Relaxed structures from a DFT study of the fcc Ir(111) / 7 atomic planes of bcc Mo(110) / fcc Ir(111) junction

They can include metastable forms and reference structures, such as a clean host or a free molecule. Learned potentials proposed many of the starting structures, and made any amorphous part.

The stack (Ir150Mo98), relaxed in r2SCAN under constraints:
248
Lattice="8.1663 0 0 1.4116 11.8504 0 0 0 49" pbc="T T F"
Ir 2.721 1.591 6.5
Ir 5.443 1.591 6.5
Ir 8.165 1.591 6.5
Ir 1.37 3.961 6.5
Ir 4.092 3.961 6.5
Ir 6.814 3.961 6.5
Ir 2.741 6.331 6.5
Ir 5.463 6.331 6.5
Ir 8.185 6.331 6.5
Ir 1.39 8.701 6.5
Ir 4.112 8.701 6.5
Ir 6.834 8.701 6.5
Ir 2.761 11.071 6.5
Ir 5.483 11.071 6.5
Ir 8.205 11.071 6.5
Ir 1.358 0.798 8.715
Ir 4.08 0.798 8.715
Ir 6.802 0.798 8.715
Ir 2.729 3.168 8.715
Ir 5.451 3.168 8.715
Ir 8.173 3.168 8.715
Ir 1.378 5.539 8.715
Ir 4.1 5.539 8.715
Ir 6.822 5.539 8.715
Ir 2.749 7.909 8.715
Ir 5.471 7.909 8.715
Ir 8.193 7.909 8.715
Ir 1.398 10.279 8.715
Ir 4.12 10.279 8.715
Ir 6.842 10.279 8.715
Ir 5.437 0.002 10.902
Ir 8.152 0 10.913
Ir 1.356 2.375 10.902
Ir 4.071 2.375 10.894
Ir 6.804 2.378 10.895
Ir 5.462 4.749 10.899
Ir 2.745 4.754 10.903
Ir 8.19 4.758 10.898
Ir 1.402 7.124 10.916
Ir 4.129 7.124 10.91
Ir 6.845 7.117 10.915
Ir 2.756 9.486 10.917
Ir 5.49 9.489 10.912
Ir 8.208 9.484 10.924
Ir 4.11 11.848 10.9
Ir 2.698 1.552 13.104
Ir 5.419 1.583 13.08
Ir 8.149 1.582 13.122
Ir 4.099 3.931 13.111
Ir 1.394 3.966 13.101
Ir 6.834 3.96 13.08
Ir 2.787 6.348 13.125
Ir 5.491 6.316 13.128
Ir 8.231 6.33 13.137
Ir 4.12 8.715 13.13
Ir 6.84 8.693 13.144
Ir 2.752 11.055 13.147
Ir 5.464 11.074 13.107
Ir 8.193 11.07 13.148
Ir 1.411 8.696 13.165
Ir 6.729 0.849 15.316
Ir 2.684 3.095 15.302
Ir 5.478 3.203 15.308
Ir 8.184 3.216 15.279
Ir 1.5 5.526 15.337
Ir 6.826 10.284 15.34
Ir 1.236 0.745 15.417
Ir 4.039 0.839 15.392
Ir 4.181 5.464 15.381
Ir 6.89 5.548 15.415
Ir 2.867 7.888 15.422
Ir 5.54 7.865 15.363
Ir 4.144 10.3 15.435
Ir 8.213 7.89 15.472
Ir 1.335 10.235 15.481
Mo 2.277 1.348 17.649
Mo 5.169 1.978 17.592
Mo 5.849 4.597 17.618
Mo 5.665 11.295 17.621
Mo 7.344 0.337 17.7
Mo 8.115 2.871 17.734
Mo 2.957 3.897 17.668
Mo 8.801 5.423 17.668
Mo 3.746 6.401 17.721
Mo 6.779 7.161 17.654
Mo 1.64 8.028 17.672
Mo 4.677 8.837 17.663
Mo 7.786 9.68 17.668
Mo 2.697 10.607 17.672
Mo 0.613 0.801 19.915
Mo 3.622 1.661 19.9
Mo 6.601 2.494 19.902
Mo 1.45 3.356 19.897
Mo 4.454 4.19 19.903
Mo 7.438 5.038 19.915
Mo 2.287 5.912 19.902
Mo 5.309 6.729 19.914
Mo 8.335 7.575 19.916
Mo 3.2 8.466 19.928
Mo 6.235 9.264 19.912
Mo 9.274 10.111 19.925
Mo 4.142 10.987 19.914
Mo 7.163 11.802 19.901
Mo 7.228 0.388 22.147
Mo 2.082 1.244 22.147
Mo 5.095 2.075 22.139
Mo 8.108 2.922 22.139
Mo 2.956 3.782 22.136
Mo 5.967 4.617 22.143
Mo 3.833 6.318 22.144
Mo 4.725 8.853 22.149
Mo 5.621 11.389 22.143
Mo 0.814 5.459 22.151
Mo 6.852 7.159 22.153
Mo 1.703 8 22.16
Mo 7.748 9.699 22.153
Mo 2.603 10.551 22.161
Mo 0.567 0.813 24.39
Mo 3.585 1.661 24.388
Mo 6.599 2.507 24.393
Mo 1.448 3.35 24.395
Mo 4.464 4.196 24.388
Mo 7.479 5.04 24.392
Mo 2.328 5.887 24.398
Mo 5.345 6.734 24.393
Mo 8.36 7.58 24.392
Mo 3.213 8.428 24.394
Mo 6.234 9.275 24.394
Mo 9.254 10.122 24.39
Mo 4.108 10.971 24.39
Mo 7.128 11.817 24.392
Mo 7.226 0.386 26.637
Mo 2.078 1.232 26.636
Mo 5.098 2.091 26.634
Mo 8.112 2.923 26.643
Mo 2.958 3.766 26.645
Mo 5.972 4.627 26.648
Mo 0.817 5.465 26.642
Mo 3.829 6.306 26.634
Mo 6.849 7.162 26.641
Mo 1.704 8.007 26.636
Mo 4.72 8.85 26.626
Mo 7.741 9.699 26.634
Mo 2.599 10.546 26.633
Mo 5.621 11.401 26.623
Mo 0.601 0.8 28.88
Mo 3.629 1.647 28.871
Mo 6.641 2.508 28.882
Mo 1.453 3.341 28.88
Mo 4.467 4.202 28.886
Mo 7.472 5.038 28.882
Mo 2.289 5.883 28.87
Mo 5.303 6.76 28.881
Mo 8.324 7.579 28.873
Mo 3.184 8.421 28.869
Mo 6.215 9.313 28.857
Mo 9.25 10.116 28.873
Mo 4.123 10.957 28.86
Mo 7.157 11.834 28.869
Mo 2.188 1.181 31.081
Mo 5.298 2.193 31.13
Mo 2.968 3.709 31.054
Mo 5.979 4.741 31.105
Mo 3.644 6.259 31.121
Mo 6.756 7.247 31.062
Mo 1.629 8.017 31.131
Mo 4.649 8.869 31.113
Mo 7.687 9.689 31.123
Mo 2.633 10.53 31.115
Mo 5.709 11.453 31.112
Mo 7.27 0.3 31.165
Mo 8.194 2.832 31.194
Mo 0.705 5.452 31.169
Ir 3.062 8.775 33.315
Ir 4.351 11.121 33.308
Ir 7.163 11.179 33.347
Ir 4.253 1.63 33.368
Ir 7.057 1.716 33.39
Ir 7.201 6.348 33.41
Ir 1.741 6.431 33.37
Ir 4.517 6.417 33.447
Ir 8.561 8.75 33.426
Ir 5.887 8.772 33.359
Ir 1.682 11.169 33.446
Ir 1.582 1.735 33.467
Ir 5.703 3.977 33.48
Ir 3.035 4.107 33.503
Ir 8.49 4.083 33.476
Ir 1.632 0.106 35.639
Ir 4.358 0.089 35.636
Ir 3.083 7.214 35.65
Ir 1.692 9.58 35.644
Ir 4.429 9.58 35.621
Ir 7.07 0.107 35.678
Ir 5.715 2.436 35.679
Ir 3 2.469 35.661
Ir 8.436 2.467 35.705
Ir 1.683 4.843 35.705
Ir 7.115 4.815 35.673
Ir 4.411 4.853 35.682
Ir 5.805 7.233 35.66
Ir 8.509 7.202 35.659
Ir 7.139 9.599 35.655
Ir 0.288 0.887 37.885
Ir 3.004 0.885 37.873
Ir 5.716 0.882 37.885
Ir 1.655 3.263 37.891
Ir 4.374 3.26 37.884
Ir 7.089 3.26 37.891
Ir 3.041 5.642 37.887
Ir 5.762 5.639 37.883
Ir 8.479 5.633 37.887
Ir 1.697 8.002 37.872
Ir 4.419 8.009 37.87
Ir 7.147 8.009 37.876
Ir 3.06 10.369 37.862
Ir 5.774 10.371 37.869
Ir 8.507 10.373 37.875
Ir 1.653 1.683 40.072
Ir 4.375 1.683 40.072
Ir 7.098 1.683 40.072
Ir 3.024 4.053 40.072
Ir 5.747 4.053 40.072
Ir 8.469 4.053 40.072
Ir 1.674 6.424 40.072
Ir 4.396 6.424 40.072
Ir 7.118 6.424 40.072
Ir 3.045 8.794 40.072
Ir 5.767 8.794 40.072
Ir 8.489 8.794 40.072
Ir 1.694 11.164 40.072
Ir 4.416 11.164 40.072
Ir 7.138 11.164 40.072
Ir 1.645 0.105 42.287
Ir 4.367 0.105 42.287
Ir 7.089 0.105 42.287
Ir 3.016 2.476 42.287
Ir 5.738 2.476 42.287
Ir 8.46 2.476 42.287
Ir 1.665 4.846 42.287
Ir 4.387 4.846 42.287
Ir 7.109 4.846 42.287
Ir 3.036 7.216 42.287
Ir 5.758 7.216 42.287
Ir 8.48 7.216 42.287
Ir 1.685 9.586 42.287
Ir 4.407 9.586 42.287
Ir 7.13 9.586 42.287

The stack (Ir150Mo98), relaxed in r2SCAN under constraints:
248
Lattice="8.1663 0 0 1.4116 11.8504 0 0 0 49" pbc="T T F"
Ir 2.721 1.591 6.5
Ir 5.443 1.591 6.5
Ir 8.165 1.591 6.5
Ir 1.37 3.961 6.5
Ir 4.092 3.961 6.5
Ir 6.814 3.961 6.5
Ir 2.741 6.331 6.5
Ir 5.463 6.331 6.5
Ir 8.185 6.331 6.5
Ir 1.39 8.701 6.5
Ir 4.112 8.701 6.5
Ir 6.834 8.701 6.5
Ir 2.761 11.071 6.5
Ir 5.483 11.071 6.5
Ir 8.205 11.071 6.5
Ir 1.358 0.798 8.715
Ir 4.08 0.798 8.715
Ir 6.802 0.798 8.715
Ir 2.729 3.168 8.715
Ir 5.451 3.168 8.715
Ir 8.173 3.168 8.715
Ir 1.378 5.539 8.715
Ir 4.1 5.539 8.715
Ir 6.822 5.539 8.715
Ir 2.749 7.909 8.715
Ir 5.471 7.909 8.715
Ir 8.193 7.909 8.715
Ir 1.398 10.279 8.715
Ir 4.12 10.279 8.715
Ir 6.842 10.279 8.715
Ir 0.004 0.008 10.911
Ir 2.722 0.003 10.924
Ir 5.436 0.005 10.917
Ir 1.363 2.372 10.902
Ir 4.079 2.37 10.912
Ir 6.791 2.367 10.9
Ir 2.731 4.748 10.896
Ir 5.45 4.745 10.902
Ir 8.165 4.745 10.895
Ir 1.39 7.118 10.9
Ir 4.118 7.128 10.899
Ir 6.84 7.125 10.903
Ir 2.772 9.487 10.916
Ir 5.494 9.494 10.917
Ir 8.222 9.494 10.911
Ir 2.708 1.59 13.148
Ir 5.432 1.572 13.146
Ir 8.145 1.591 13.105
Ir 6.79 3.921 13.106
Ir 1.346 3.951 13.08
Ir 4.076 3.954 13.123
Ir 2.764 6.329 13.082
Ir 5.491 6.339 13.103
Ir 8.195 6.302 13.113
Ir 1.416 8.687 13.129
Ir 4.157 8.699 13.139
Ir 6.878 8.718 13.127
Ir 2.765 11.065 13.143
Ir 8.211 11.083 13.13
Ir 5.502 11.065 13.165
Ir 1.339 0.808 15.338
Ir 2.659 3.221 15.318
Ir 6.787 5.465 15.302
Ir 1.408 5.569 15.31
Ir 4.119 5.589 15.284
Ir 5.596 7.898 15.346
Ir 6.821 0.816 15.436
Ir 5.332 3.112 15.404
Ir 8.13 3.203 15.39
Ir 8.278 7.832 15.382
Ir 2.813 7.914 15.421
Ir 1.465 10.237 15.359
Ir 6.958 10.259 15.429
Ir 4.009 0.755 15.48
Ir 4.133 10.258 15.472
Mo 8.319 1.798 17.618
Mo 1.061 4.339 17.592
Mo 1.745 6.958 17.619
Mo 2.272 0.181 17.672
Mo 5.353 1.112 17.674
Mo 3.233 2.684 17.709
Mo 6.336 3.699 17.652
Mo 3.991 5.22 17.731
Mo 7.008 6.247 17.679
Mo 4.692 7.768 17.666
Mo 7.801 8.748 17.723
Mo 2.68 9.518 17.656
Mo 5.705 10.379 17.673
Mo 8.738 11.186 17.659
Mo 3.759 0.61 19.927
Mo 6.792 1.487 19.916
Mo 1.646 2.304 19.904
Mo 4.673 3.153 19.913
Mo 7.682 4.012 19.901
Mo 2.492 4.847 19.908
Mo 5.507 5.709 19.898
Mo 8.513 6.543 19.905
Mo 3.332 7.39 19.918
Mo 6.347 8.267 19.908
Mo 1.203 9.082 19.914
Mo 4.231 9.925 19.918
Mo 7.262 10.817 19.93
Mo 2.132 11.618 19.913
Mo 8.27 1.889 22.147
Mo 3.122 2.736 22.148
Mo 0.99 4.428 22.142
Mo 4.002 5.272 22.142
Mo 7.016 6.135 22.138
Mo 1.861 6.971 22.147
Mo 7.893 8.669 22.149
Mo 2.231 0.199 22.155
Mo 5.253 1.054 22.163
Mo 6.143 3.597 22.15
Mo 4.874 7.812 22.155
Mo 2.748 9.511 22.155
Mo 5.764 10.354 22.163
Mo 8.786 11.202 22.154
Mo 3.736 0.623 24.396
Mo 6.758 1.472 24.392
Mo 1.609 2.316 24.394
Mo 4.63 3.165 24.394
Mo 7.645 4.013 24.39
Mo 2.494 4.856 24.392
Mo 5.511 5.705 24.4
Mo 8.525 6.548 24.396
Mo 3.374 7.392 24.392
Mo 6.39 8.241 24.401
Mo 1.239 9.084 24.403
Mo 4.254 9.932 24.398
Mo 7.276 10.781 24.399
Mo 2.127 11.625 24.4
Mo 2.22 0.193 26.629
Mo 5.242 1.048 26.639
Mo 8.266 1.895 26.639
Mo 3.121 2.743 26.629
Mo 6.137 3.585 26.638
Mo 0.991 4.428 26.644
Mo 4.011 5.286 26.638
Mo 7.024 6.125 26.646
Mo 7.894 8.668 26.65
Mo 2.742 9.5 26.642
Mo 5.762 10.362 26.645
Mo 8.781 11.208 26.645
Mo 1.868 6.962 26.654
Mo 4.883 7.825 26.651
Mo 3.714 0.639 28.866
Mo 6.754 1.477 28.88
Mo 1.623 2.281 28.863
Mo 4.654 3.173 28.875
Mo 7.682 4.013 28.88
Mo 2.538 4.831 28.884
Mo 5.552 5.708 28.876
Mo 8.536 6.552 28.887
Mo 3.377 7.389 28.895
Mo 6.391 8.25 28.885
Mo 1.201 9.084 28.89
Mo 4.212 9.945 28.88
Mo 7.239 10.792 28.888
Mo 2.093 11.61 28.877
Mo 2.122 0.139 31.119
Mo 5.201 1.063 31.121
Mo 8.315 1.907 31.135
Mo 3.184 2.727 31.12
Mo 6.203 3.571 31.139
Mo 1.087 4.351 31.069
Mo 4.198 5.34 31.129
Mo 1.874 6.855 31.105
Mo 4.893 7.886 31.065
Mo 2.545 9.4 31.137
Mo 5.655 10.417 31.082
Mo 7.135 6.128 31.176
Mo 7.817 8.748 31.201
Mo 8.731 11.29 31.175
Ir 3.46 0.454 33.317
Ir 4.747 2.803 33.324
Ir 0.645 0.4 33.354
Ir 1.919 2.803 33.36
Ir 7.41 2.823 33.437
Ir 3.283 5.158 33.443
Ir 6.065 5.15 33.371
Ir 8.763 5.228 33.419
Ir 3.546 9.948 33.392
Ir 8.915 9.865 33.4
Ir 6.125 0.402 33.455
Ir 4.757 7.467 33.507
Ir 7.475 7.496 33.482
Ir 2.088 7.598 33.491
Ir 6.217 9.837 33.472
Ir 3.377 1.996 35.628
Ir 3.446 11.489 35.645
Ir 6.171 11.468 35.646
Ir 0.667 1.978 35.662
Ir 6.113 1.994 35.652
Ir 2 4.342 35.664
Ir 4.721 4.363 35.654
Ir 7.461 4.373 35.665
Ir 3.387 6.72 35.688
Ir 6.115 6.734 35.71
Ir 8.85 6.759 35.679
Ir 2.088 9.141 35.685
Ir 4.802 9.105 35.669
Ir 7.532 9.111 35.712
Ir 8.9 11.471 35.687
Ir 2.03 1.206 37.876
Ir 4.743 1.207 37.868
Ir 7.463 1.203 37.882
Ir 0.656 3.567 37.882
Ir 3.384 3.567 37.875
Ir 6.106 3.574 37.877
Ir 2.039 5.936 37.889
Ir 4.76 5.934 37.892
Ir 7.488 5.943 37.892
Ir 3.428 8.315 37.89
Ir 6.147 8.313 37.897
Ir 8.879 8.316 37.897
Ir 2.087 10.693 37.892
Ir 4.799 10.691 37.88
Ir 7.516 10.689 37.891
Ir 0.664 0.412 40.077
Ir 3.387 0.412 40.077
Ir 6.109 0.412 40.077
Ir 2.036 2.782 40.077
Ir 4.758 2.782 40.077
Ir 7.48 2.782 40.077
Ir 0.685 5.152 40.077
Ir 3.407 5.152 40.077
Ir 6.129 5.152 40.077
Ir 2.056 7.522 40.077
Ir 4.778 7.522 40.077
Ir 7.5 7.522 40.077
Ir 3.427 9.892 40.077
Ir 6.149 9.892 40.077
Ir 8.871 9.892 40.077
Ir 0.673 1.99 42.292
Ir 3.395 1.99 42.292
Ir 6.117 1.99 42.292
Ir 2.044 4.36 42.292
Ir 4.766 4.36 42.292
Ir 7.488 4.36 42.292
Ir 3.415 6.73 42.292
Ir 6.137 6.73 42.292
Ir 8.859 6.73 42.292
Ir 2.064 9.1 42.292
Ir 4.786 9.1 42.292
Ir 7.508 9.1 42.292
Ir 3.435 11.47 42.292
Ir 6.158 11.47 42.292
Ir 8.88 11.47 42.292

The stack (Ir150Mo98), relaxed in r2SCAN under constraints:
248
Lattice="8.1663 0 0 1.4116 11.8504 0 0 0 49" pbc="T T F"
Ir 2.721 1.591 6.5
Ir 5.443 1.591 6.5
Ir 8.165 1.591 6.5
Ir 1.37 3.961 6.5
Ir 4.092 3.961 6.5
Ir 6.814 3.961 6.5
Ir 2.741 6.331 6.5
Ir 5.463 6.331 6.5
Ir 8.185 6.331 6.5
Ir 1.39 8.701 6.5
Ir 4.112 8.701 6.5
Ir 6.834 8.701 6.5
Ir 2.761 11.071 6.5
Ir 5.483 11.071 6.5
Ir 8.205 11.071 6.5
Ir 1.358 0.798 8.715
Ir 4.08 0.798 8.715
Ir 6.802 0.798 8.715
Ir 2.729 3.168 8.715
Ir 5.451 3.168 8.715
Ir 8.173 3.168 8.715
Ir 1.378 5.539 8.715
Ir 4.1 5.539 8.715
Ir 6.822 5.539 8.715
Ir 2.749 7.909 8.715
Ir 5.471 7.909 8.715
Ir 8.193 7.909 8.715
Ir 1.398 10.279 8.715
Ir 4.12 10.279 8.715
Ir 6.842 10.279 8.715
Ir 5.436 0.002 10.901
Ir 8.152 0 10.912
Ir 1.357 2.375 10.902
Ir 4.072 2.375 10.895
Ir 6.804 2.378 10.896
Ir 5.463 4.748 10.9
Ir 2.746 4.754 10.903
Ir 8.19 4.757 10.899
Ir 1.401 7.123 10.916
Ir 4.129 7.124 10.91
Ir 6.845 7.117 10.915
Ir 2.755 9.485 10.916
Ir 5.488 9.488 10.911
Ir 8.208 9.484 10.924
Ir 4.11 11.847 10.9
Ir 2.696 1.55 13.106
Ir 5.418 1.58 13.08
Ir 8.149 1.585 13.123
Ir 4.1 3.931 13.113
Ir 1.397 3.969 13.103
Ir 6.835 3.957 13.082
Ir 2.785 6.348 13.127
Ir 5.49 6.317 13.128
Ir 8.23 6.328 13.138
Ir 4.118 8.713 13.13
Ir 6.839 8.696 13.141
Ir 2.75 11.053 13.147
Ir 5.463 11.071 13.106
Ir 8.192 11.072 13.146
Ir 1.409 8.694 13.165
Ir 6.732 0.852 15.32
Ir 2.693 3.092 15.301
Ir 5.476 3.196 15.309
Ir 8.19 3.223 15.284
Ir 1.501 5.531 15.345
Ir 6.826 10.288 15.337
Ir 1.237 0.743 15.405
Ir 4.036 0.828 15.392
Ir 4.186 5.462 15.375
Ir 6.886 5.542 15.42
Ir 2.866 7.887 15.431
Ir 5.54 7.866 15.356
Ir 4.14 10.292 15.437
Ir 8.205 7.888 15.468
Ir 1.326 10.235 15.477
Mo 5.141 1.95 17.59
Mo 5.822 4.569 17.616
Mo 5.639 11.26 17.617
Mo 7.305 0.287 17.708
Mo 2.25 1.302 17.652
Mo 8.071 2.817 17.73
Mo 2.922 3.849 17.682
Mo 8.763 5.365 17.663
Mo 3.708 6.353 17.723
Mo 6.755 7.129 17.652
Mo 1.609 7.977 17.671
Mo 4.645 8.796 17.659
Mo 7.757 9.639 17.669
Mo 2.67 10.564 17.673
Mo 0.58 0.756 19.913
Mo 3.592 1.617 19.903
Mo 6.568 2.451 19.905
Mo 1.416 3.311 19.896
Mo 4.423 4.148 19.903
Mo 7.406 4.993 19.914
Mo 2.255 5.87 19.904
Mo 5.277 6.689 19.911
Mo 8.305 7.53 19.915
Mo 3.17 8.423 19.927
Mo 6.205 9.226 19.911
Mo 9.245 10.065 19.925
Mo 4.111 10.944 19.915
Mo 7.132 11.761 19.903
Mo 7.196 0.343 22.147
Mo 2.05 1.201 22.15
Mo 5.063 2.032 22.14
Mo 8.075 2.876 22.139
Mo 2.923 3.739 22.135
Mo 5.934 4.575 22.141
Mo 0.781 5.414 22.149
Mo 3.801 6.274 22.141
Mo 6.822 7.118 22.149
Mo 4.694 8.81 22.148
Mo 5.59 11.345 22.148
Mo 1.672 7.96 22.158
Mo 7.717 9.658 22.153
Mo 2.573 10.51 22.161
Mo 0.534 0.77 24.396
Mo 3.549 1.618 24.388
Mo 6.564 2.461 24.392
Mo 1.413 3.304 24.396
Mo 4.428 4.152 24.388
Mo 7.446 4.997 24.386
Mo 2.296 5.844 24.392
Mo 5.315 6.691 24.39
Mo 8.332 7.538 24.388
Mo 3.188 8.386 24.391
Mo 6.209 9.234 24.395
Mo 9.226 10.081 24.394
Mo 4.079 10.928 24.392
Mo 7.095 11.775 24.397
Mo 7.195 0.349 26.643
Mo 2.04 1.184 26.649
Mo 5.054 2.045 26.644
Mo 8.067 2.891 26.645
Mo 2.913 3.72 26.635
Mo 5.933 4.577 26.636
Mo 0.784 5.427 26.637
Mo 3.801 6.261 26.621
Mo 6.823 7.113 26.629
Mo 1.68 7.962 26.634
Mo 4.702 8.812 26.625
Mo 7.718 9.656 26.632
Mo 2.573 10.499 26.641
Mo 5.593 11.358 26.634
Mo 0.542 0.777 28.881
Mo 3.547 1.61 28.889
Mo 6.559 2.472 28.885
Mo 1.37 3.304 28.882
Mo 4.383 4.161 28.871
Mo 7.408 5.013 28.883
Mo 2.262 5.827 28.866
Mo 5.297 6.701 28.857
Mo 8.336 7.549 28.871
Mo 3.204 8.348 28.852
Mo 6.236 9.24 28.865
Mo 9.265 10.087 28.869
Mo 4.119 10.903 28.878
Mo 7.135 11.78 28.869
Mo 2.044 1.067 31.122
Mo 5.049 2.091 31.067
Mo 2.718 3.618 31.133
Mo 5.819 4.628 31.089
Mo 3.702 6.206 31.105
Mo 6.786 7.137 31.113
Mo 1.729 7.981 31.122
Mo 4.759 8.782 31.107
Mo 7.79 9.655 31.124
Mo 2.661 10.416 31.058
Mo 5.764 11.389 31.122
Mo 7.309 0.37 31.162
Mo 7.994 2.989 31.198
Mo 0.74 5.523 31.168
Ir 3.76 4.223 33.348
Ir 2.257 6.512 33.333
Ir 5.067 6.582 33.276
Ir 3.521 8.927 33.342
Ir 6.346 8.926 33.288
Ir 7.661 11.269 33.345
Ir 0.952 4.123 33.382
Ir 7.738 6.535 33.441
Ir 9.013 8.951 33.411
Ir 4.888 11.288 33.441
Ir 2.202 11.353 33.383
Ir 4.963 1.753 33.518
Ir 7.666 1.761 33.469
Ir 2.297 1.872 33.481
Ir 6.429 4.121 33.474
Ir 3.644 5.765 35.634
Ir 6.367 5.758 35.643
Ir 4.975 8.121 35.615
Ir 7.713 8.13 35.644
Ir 6.319 10.48 35.646
Ir 0.877 1.033 35.676
Ir 3.58 0.99 35.695
Ir 6.316 0.995 35.715
Ir 2.292 3.427 35.685
Ir 5.001 3.39 35.675
Ir 7.746 3.38 35.715
Ir 0.936 5.738 35.684
Ir 2.269 8.093 35.661
Ir 3.59 10.456 35.663
Ir 9.057 10.499 35.657
Ir 2.249 1.8 37.892
Ir 4.962 1.798 37.901
Ir 7.689 1.8 37.9
Ir 0.902 4.173 37.904
Ir 3.632 4.172 37.887
Ir 6.341 4.174 37.896
Ir 2.274 6.538 37.891
Ir 4.999 6.542 37.867
Ir 7.714 6.542 37.883
Ir 3.639 8.903 37.884
Ir 6.36 8.906 37.867
Ir 9.083 8.91 37.881
Ir 2.284 11.281 37.881
Ir 5 11.272 37.89
Ir 7.724 11.274 37.881
Ir 2.237 0.221 40.073
Ir 4.959 0.221 40.073
Ir 7.682 0.221 40.073
Ir 0.886 2.591 40.073
Ir 3.609 2.591 40.073
Ir 6.331 2.591 40.073
Ir 2.258 4.962 40.073
Ir 4.98 4.962 40.073
Ir 7.702 4.962 40.073
Ir 0.907 7.332 40.073
Ir 3.629 7.332 40.073
Ir 6.351 7.332 40.073
Ir 2.278 9.702 40.073
Ir 5 9.702 40.073
Ir 7.722 9.702 40.073
Ir 0.878 1.013 42.288
Ir 3.6 1.013 42.288
Ir 6.322 1.013 42.288
Ir 2.249 3.384 42.288
Ir 4.971 3.384 42.288
Ir 7.693 3.384 42.288
Ir 0.898 5.754 42.288
Ir 3.62 5.754 42.288
Ir 6.342 5.754 42.288
Ir 2.269 8.124 42.288
Ir 4.992 8.124 42.288
Ir 7.714 8.124 42.288
Ir 3.641 10.494 42.288
Ir 6.363 10.494 42.288
Ir 9.085 10.494 42.288
